Relaxed structures from a DFT study of interstitial F at the coincidence interface of C54 TiSi2(001) with two sheets of graphene

They can include metastable forms and reference structures, such as a clean host or a free molecule. Learned potentials proposed many of the starting structures, and made any amorphous part.

A slab (C48Si42Ti21), relaxed in r2SCAN+rVV10 with the first 33 atoms held:
111
Lattice="7.103 4.1253 0 -7.1453 4.1253 0 0 0 32.85" pbc="T T F"
C 0.373 1.12 9.804
C -0.817 1.809 9.791
C 1.558 1.809 9.846
C -0.826 3.184 9.804
C 1.55 3.184 9.85
C 3.924 3.184 9.816
C -2.015 3.872 9.819
C 0.36 3.873 9.82
C 2.735 3.872 9.849
C 5.109 3.873 9.774
C -2.023 5.246 9.799
C 0.351 5.247 9.805
C 5.1 5.247 9.793
C -3.213 5.934 9.832
C -0.837 5.934 9.768
C -0.845 7.309 9.757
C 0.34 7.997 9.791
C -3.199 3.184 9.867
C -4.39 3.873 9.879
C -4.398 5.246 9.863
C 2.726 5.246 9.866
C 1.536 5.935 9.852
C 3.912 5.934 9.851
C 1.527 7.309 9.851
Ti 0.351 2.51 13.166
Si -1.908 3.836 13.214
Si 2.838 3.839 13.213
Si -4.543 5.298 13.215
Si 0.211 5.307 13.21
Si 4.976 5.291 13.208
Ti -2.051 6.631 13.166
Ti 2.7 6.632 13.16
Si 0.426 7.975 13.204
C -0.851 1.749 6.479
C 1.523 1.749 6.5
C -2.041 2.438 6.49
C 0.334 2.438 6.488
C 2.708 2.438 6.503
C -4.424 3.812 6.511
C -2.049 3.812 6.491
C 0.325 3.812 6.488
C 2.7 3.812 6.502
C 5.075 3.812 6.475
C -5.614 4.5 6.499
C -3.239 4.5 6.503
C -0.864 4.5 6.48
C 1.511 4.5 6.499
C 3.885 4.5 6.493
C 6.26 4.5 6.471
C -3.247 5.875 6.496
C -0.872 5.875 6.473
C 1.502 5.875 6.499
C 3.877 5.875 6.501
C -2.062 6.563 6.476
C 0.313 6.563 6.48
C 2.687 6.563 6.51
C 0.304 7.937 6.479
Si 1.554 1.842 15.323
Si -0.86 3.169 15.323
Si 3.889 3.17 15.323
Ti -3.226 4.567 15.273
Ti 1.523 4.569 15.278
Ti 6.273 4.565 15.286
Si -0.842 5.964 15.324
Si 3.908 5.962 15.315
Si 1.49 7.297 15.316
Si -0.798 1.82 17.447
Si -3.257 3.183 17.436
Ti -5.6 4.569 17.44
Ti -0.85 4.564 17.448
Ti 3.9 4.566 17.441
Si -3.196 5.948 17.446
Si 1.554 5.953 17.45
Si 1.493 3.187 17.455
Si -0.896 7.306 17.453
Si 0.328 1.114 19.568
Ti -2.03 2.507 19.553
Ti 2.726 2.507 19.57
Si -4.377 3.898 19.552
Si 0.371 3.898 19.586
Si 5.124 3.896 19.561
Si -2.076 5.231 19.569
Si 2.674 5.223 19.562
Ti 0.326 6.621 19.582
Ti 0.346 2.494 21.707
Si -1.988 3.901 21.694
Si 2.764 3.913 21.735
Si -4.435 5.214 21.683
Si 0.297 5.23 21.749
Si 5.029 5.224 21.673
Ti -2.04 6.627 21.684
Ti 2.686 6.625 21.655
Si 0.339 8.019 21.698
Si -3.149 1.986 23.735
Si 1.638 1.87 23.813
Si -5.53 3.253 23.784
Ti 6.259 4.585 23.822
Si -0.858 3.122 23.86
Si 3.934 3.091 23.886
Ti -3.191 4.604 23.868
Ti 1.533 4.574 23.918
Si -0.883 5.988 23.898
Si 3.598 4.74 25.641
Si 0.803 6.295 25.77
Si 1.262 2.989 25.902
Ti -0.964 4.424 25.972
Ti -5.652 4.599 25.966
Si -0.894 1.757 26.128
Si -3.375 3.239 26.079
Ti 5.647 3.28 26.136
Si -3.331 5.63 26.359

A slab (C48FSi42Ti21), relaxed in r2SCAN+rVV10 with the first 33 atoms held:
112
Lattice="7.103 4.1253 0 -7.1453 4.1253 0 0 0 32.85" pbc="T T F"
C 0.373 1.12 9.804
C -0.817 1.809 9.791
C 1.558 1.809 9.846
C -0.826 3.184 9.804
C 1.55 3.184 9.85
C 3.924 3.184 9.816
C -2.015 3.872 9.819
C 0.36 3.873 9.82
C 2.735 3.872 9.849
C 5.109 3.873 9.774
C -2.023 5.246 9.799
C 0.351 5.247 9.805
C 5.1 5.247 9.793
C -3.213 5.934 9.832
C -0.837 5.934 9.768
C -0.845 7.309 9.757
C 0.34 7.997 9.791
C -3.199 3.184 9.867
C -4.39 3.873 9.879
C -4.398 5.246 9.863
C 2.726 5.246 9.866
C 1.536 5.935 9.852
C 3.912 5.934 9.851
C 1.527 7.309 9.851
Ti 0.351 2.51 13.166
Si -1.908 3.836 13.214
Si 2.838 3.839 13.213
Si -4.543 5.298 13.215
Si 0.211 5.307 13.21
Si 4.976 5.291 13.208
Ti -2.051 6.631 13.166
Ti 2.7 6.632 13.16
Si 0.426 7.975 13.204
F -0.851 7.226 4.39
C -0.851 7.233 5.893
C 6.286 4.491 6.29
C -2.041 6.544 6.306
C 0.344 6.544 6.304
C 5.105 5.168 6.447
C 0.359 1.041 6.467
C 3.93 3.104 6.474
C -5.588 4.484 6.515
C -0.838 4.482 6.474
C 3.91 4.485 6.484
C -2.028 5.183 6.467
C 0.348 5.181 6.454
C 1.513 7.229 6.485
C -2.015 2.416 6.585
C 0.358 2.416 6.593
C 2.741 2.424 6.622
C -3.204 3.11 6.649
C -0.83 3.115 6.562
C 1.545 3.11 6.645
C -3.208 4.489 6.62
C 1.531 4.487 6.598
C -4.407 5.17 6.614
C 2.726 5.17 6.585
C 2.707 6.548 6.615
Si 1.555 1.844 15.322
Si -0.859 3.172 15.323
Si 3.891 3.174 15.323
Ti -3.225 4.57 15.273
Ti 1.524 4.572 15.278
Ti 6.274 4.568 15.285
Si -0.841 5.966 15.324
Si 3.909 5.964 15.315
Si 1.491 7.301 15.315
Si -0.798 1.823 17.447
Si -3.257 3.186 17.435
Ti -5.6 4.572 17.44
Ti -0.85 4.568 17.448
Ti 3.9 4.57 17.441
Si -3.196 5.951 17.446
Si 1.554 5.957 17.449
Si 1.493 3.19 17.454
Si -0.896 7.31 17.453
Si 0.328 1.12 19.568
Ti -2.029 2.513 19.552
Ti 2.727 2.512 19.57
Si -4.376 3.903 19.551
Si 0.371 3.903 19.585
Si 5.125 3.901 19.561
Si -2.075 5.236 19.569
Si 2.674 5.229 19.561
Ti 0.326 6.626 19.582
Ti 0.345 2.5 21.706
Si -1.988 3.907 21.694
Si 2.764 3.919 21.734
Si -4.435 5.219 21.682
Si 0.297 5.236 21.748
Si 5.029 5.23 21.672
Ti -2.04 6.633 21.683
Ti 2.686 6.631 21.655
Si 0.339 8.025 21.698
Si -3.148 1.994 23.733
Si 1.638 1.877 23.812
Si -5.529 3.26 23.783
Ti 6.259 4.593 23.822
Si -0.858 3.129 23.86
Si 3.934 3.098 23.885
Ti -3.191 4.611 23.867
Ti 1.533 4.581 23.917
Si -0.883 5.995 23.898
Si 3.599 4.748 25.64
Si 0.804 6.302 25.769
Si 1.262 2.996 25.901
Ti -0.963 4.432 25.971
Ti -5.651 4.606 25.965
Si -0.893 1.764 26.127
Si -3.374 3.246 26.078
Ti 5.648 3.288 26.135
Si -3.33 5.636 26.359

A slab (C48FSi42Ti21), relaxed in r2SCAN+rVV10 with the first 33 atoms held:
112
Lattice="7.103 4.1253 0 -7.1453 4.1253 0 0 0 32.85" pbc="T T F"
C 0.373 1.12 9.804
C -0.817 1.809 9.791
C 1.558 1.809 9.846
C -0.826 3.184 9.804
C 1.55 3.184 9.85
C 3.924 3.184 9.816
C -2.015 3.872 9.819
C 0.36 3.873 9.82
C 2.735 3.872 9.849
C 5.109 3.873 9.774
C -2.023 5.246 9.799
C 0.351 5.247 9.805
C 5.1 5.247 9.793
C -3.213 5.934 9.832
C -0.837 5.934 9.768
C -0.845 7.309 9.757
C 0.34 7.997 9.791
C -3.199 3.184 9.867
C -4.39 3.873 9.879
C -4.398 5.246 9.863
C 2.726 5.246 9.866
C 1.536 5.935 9.852
C 3.912 5.934 9.851
C 1.527 7.309 9.851
Ti 0.351 2.51 13.166
Si -1.908 3.836 13.214
Si 2.838 3.839 13.213
Si -4.543 5.298 13.215
Si 0.211 5.307 13.21
Si 4.976 5.291 13.208
Ti -2.051 6.631 13.166
Ti 2.7 6.632 13.16
Si 0.426 7.975 13.204
C -0.734 1.684 6.48
C 1.641 1.684 6.5
C -1.923 2.372 6.486
C 0.451 2.372 6.491
C 2.826 2.373 6.499
C -4.306 3.747 6.507
C -1.932 3.747 6.488
C 0.443 3.747 6.491
C 2.818 3.747 6.497
C 5.192 3.747 6.472
C -5.496 4.435 6.5
C -3.121 4.435 6.498
C -0.747 4.435 6.482
C 1.628 4.435 6.498
C 4.003 4.435 6.486
C 6.378 4.435 6.473
C -3.13 5.809 6.491
C -0.755 5.809 6.476
C 1.62 5.809 6.499
C 3.995 5.809 6.493
C -1.944 6.498 6.474
C 0.43 6.498 6.484
C 2.805 6.498 6.505
C 0.422 7.872 6.484
Si 1.556 1.845 15.324
Si -0.859 3.172 15.324
Si 3.889 3.174 15.324
Ti -3.225 4.57 15.276
Ti 1.524 4.572 15.278
Ti 6.274 4.569 15.284
Si -0.841 5.966 15.324
Si 3.911 5.964 15.316
Si 1.49 7.3 15.316
Si -0.798 1.826 17.446
Si -3.258 3.185 17.438
Ti -5.601 4.571 17.442
Ti -0.851 4.569 17.447
Ti 3.899 4.569 17.444
Si -3.196 5.952 17.449
Si 1.554 5.956 17.448
Si 1.49 3.19 17.453
Si -0.896 7.31 17.45
Si 0.328 1.117 19.567
Ti -2.027 2.51 19.556
Ti 2.723 2.513 19.57
Si -4.378 3.904 19.554
Si 0.371 3.911 19.584
Si 5.124 3.892 19.562
Si -2.075 5.237 19.574
Si 2.675 5.229 19.566
Ti 0.325 6.628 19.581
Ti 0.344 2.501 21.694
Si -1.976 3.898 21.694
Si 2.751 3.919 21.725
Si -4.444 5.234 21.68
Si 5.052 5.213 21.663
Ti -2.039 6.631 21.704
Ti 2.697 6.632 21.662
Si 0.329 8.026 21.703
Si 0.299 5.24 21.751
Si -3.119 1.958 23.692
Si 1.578 1.864 23.794
Si -5.522 3.268 23.76
Ti -3.221 4.574 23.841
Si -0.849 3.128 23.862
Si 3.945 3.07 23.905
Ti 1.548 4.574 23.932
Ti 6.249 4.586 23.861
Si -0.919 5.982 23.901
Si 3.732 4.757 25.62
Si 0.706 6.351 25.691
Si 1.371 2.985 25.923
Ti -5.537 4.602 25.929
Si -3.045 3.193 25.969
Ti -0.854 4.447 25.953
Si -3.172 5.852 26.093
Si -0.731 1.791 26.199
Ti 5.786 3.441 26.313
F -4.222 3.338 27.226

A slab (C48Si42Ti21), relaxed in r2SCAN+rVV10 with the first 33 atoms held:
111
Lattice="7.103 4.1253 0 -7.1453 4.1253 0 0 0 32.85" pbc="T T F"
C 0.373 1.12 9.804
C -0.817 1.809 9.791
C 1.558 1.809 9.846
C -0.826 3.184 9.804
C 1.55 3.184 9.85
C 3.924 3.184 9.816
C -2.015 3.872 9.819
C 0.36 3.873 9.82
C 2.735 3.872 9.849
C 5.109 3.873 9.774
C -2.023 5.246 9.799
C 0.351 5.247 9.805
C 5.1 5.247 9.793
C -3.213 5.934 9.832
C -0.837 5.934 9.768
C -0.845 7.309 9.757
C 0.34 7.997 9.791
C -3.199 3.184 9.867
C -4.39 3.873 9.879
C -4.398 5.246 9.863
C 2.726 5.246 9.866
C 1.536 5.935 9.852
C 3.912 5.934 9.851
C 1.527 7.309 9.851
Ti 0.351 2.51 13.166
Si -1.908 3.836 13.214
Si 2.838 3.839 13.213
Si -4.543 5.298 13.215
Si 0.211 5.307 13.21
Si 4.976 5.291 13.208
Ti -2.051 6.631 13.166
Ti 2.7 6.632 13.16
Si 0.426 7.975 13.204
C -0.75 0.442 6.473
C -3.133 1.816 6.498
C -0.758 1.816 6.48
C 1.617 1.816 6.5
C -4.322 2.505 6.508
C -1.947 2.505 6.488
C 0.427 2.505 6.49
C 2.802 2.505 6.501
C -6.705 3.879 6.482
C -4.331 3.879 6.508
C -1.956 3.879 6.489
C 0.419 3.879 6.489
C 2.794 3.879 6.5
C 5.168 3.879 6.475
C -5.52 4.568 6.5
C -3.145 4.568 6.5
C -0.771 4.568 6.48
C 1.604 4.568 6.499
C 3.979 4.568 6.491
C -3.154 5.942 6.493
C -0.779 5.942 6.473
C 1.596 5.942 6.499
C -1.969 6.63 6.475
C 0.406 6.63 6.482
Si 1.554 1.843 15.323
Si -0.86 3.171 15.323
Si 3.89 3.172 15.323
Ti -3.226 4.569 15.273
Ti 1.523 4.57 15.278
Ti 6.273 4.567 15.286
Si -0.842 5.965 15.324
Si 3.908 5.963 15.315
Si 1.49 7.299 15.316
Si -0.799 1.822 17.447
Si -3.258 3.185 17.436
Ti -5.602 4.571 17.44
Ti -0.851 4.566 17.448
Ti 3.898 4.569 17.441
Si -3.197 5.95 17.446
Si 1.553 5.955 17.449
Si 1.492 3.189 17.454
Si -0.898 7.308 17.453
Si 0.327 1.118 19.568
Ti -2.03 2.511 19.553
Ti 2.725 2.51 19.57
Si -4.378 3.902 19.552
Si 0.37 3.901 19.586
Si 5.123 3.9 19.561
Si -2.076 5.234 19.569
Si 2.673 5.227 19.561
Ti 0.325 6.624 19.582
Ti 0.344 2.498 21.707
Si -1.99 3.905 21.694
Si 2.762 3.917 21.734
Si -4.437 5.218 21.683
Si 0.296 5.234 21.748
Si 5.027 5.228 21.673
Ti -2.042 6.631 21.683
Ti 2.684 6.629 21.655
Si 0.337 8.023 21.698
Si -3.151 1.992 23.734
Si 1.636 1.875 23.813
Si -5.532 3.257 23.784
Ti 6.257 4.59 23.822
Si -0.86 3.127 23.86
Si 3.932 3.096 23.885
Ti -3.193 4.609 23.867
Ti 1.531 4.578 23.917
Si -0.885 5.993 23.898
Si 3.597 4.746 25.64
Si 0.802 6.3 25.77
Si 1.26 2.994 25.901
Ti -0.966 4.429 25.972
Ti -5.654 4.604 25.966
Si -0.895 1.763 26.126
Si -3.377 3.244 26.078
Ti 5.646 3.286 26.135
Si -3.332 5.635 26.359
